Relaxed point defects in Mo5Ti11N15 (P4mm)

Each is one defect in a periodic cell, named by the atoms that it adds and removes. Nearby atoms may have rearranged, and its site needn't be the most stable one. Unless it was free, the lattice is the bulk crystal's, which may come from another functional.

One N vacancy (Mo10N29Ti22), relaxed in PBEsol:
61
Lattice="5.9553 5.9553 0 -5.9553 5.9553 0 0 0 8.4346" pbc="T T T"
Mo -1.383 1.383 0.012
Mo 1.41 1.41 0.021
N -2.978 2.978 0.04
N 0.003 2.978 0.017
Mo 1.41 4.545 0.021
Mo 4.545 4.545 0.021
Mo -4.572 4.572 0.012
Mo -1.383 4.572 0.012
N -2.978 5.958 0.017
N 2.978 5.953 0.017
Mo 1.383 7.338 0.012
Mo -1.41 7.365 0.021
N -0.003 8.933 0.017
Ti 0 0 2.069
N -1.461 1.461 2.144
N 1.465 1.465 2.139
Ti 0.008 2.978 2.08
Mo 2.978 2.978 2.091
N -4.495 4.495 2.144
N -1.461 4.495 2.144
N 1.465 4.49 2.139
N 4.49 4.49 2.139
Ti 2.978 5.948 2.08
Ti -2.978 5.963 2.08
Ti 0 5.955 2.069
N -1.465 7.42 2.139
N 1.461 7.416 2.144
Ti -0.008 8.933 2.08
Mo -2.978 2.978 2.237
N 0 0 4.232
Ti -1.511 1.511 4.218
Ti 1.491 1.491 4.235
N 0.002 2.978 4.23
Ti -4.445 4.445 4.218
Ti -1.511 4.445 4.218
Ti 1.491 4.464 4.235
Ti 4.464 4.464 4.235
N -2.978 5.957 4.23
N 0 5.955 4.232
N 2.978 5.954 4.23
Ti -1.491 7.447 4.235
Ti 1.511 7.466 4.218
N -0.002 8.933 4.23
N -2.978 2.978 4.349
N 2.978 2.978 4.256
N -1.481 1.481 6.309
N 1.49 1.49 6.315
Ti 2.978 2.978 6.339
N -4.474 4.474 6.309
N -1.481 4.474 6.309
N 1.49 4.465 6.315
N 4.465 4.465 6.315
N -1.49 7.445 6.315
N 1.481 7.436 6.309
Ti 0 0 6.4
Ti -2.978 2.978 6.388
Ti 0.007 2.978 6.384
Ti 2.978 5.948 6.384
Ti -2.978 5.962 6.384
Ti 0 5.955 6.4
Ti -0.007 8.933 6.384
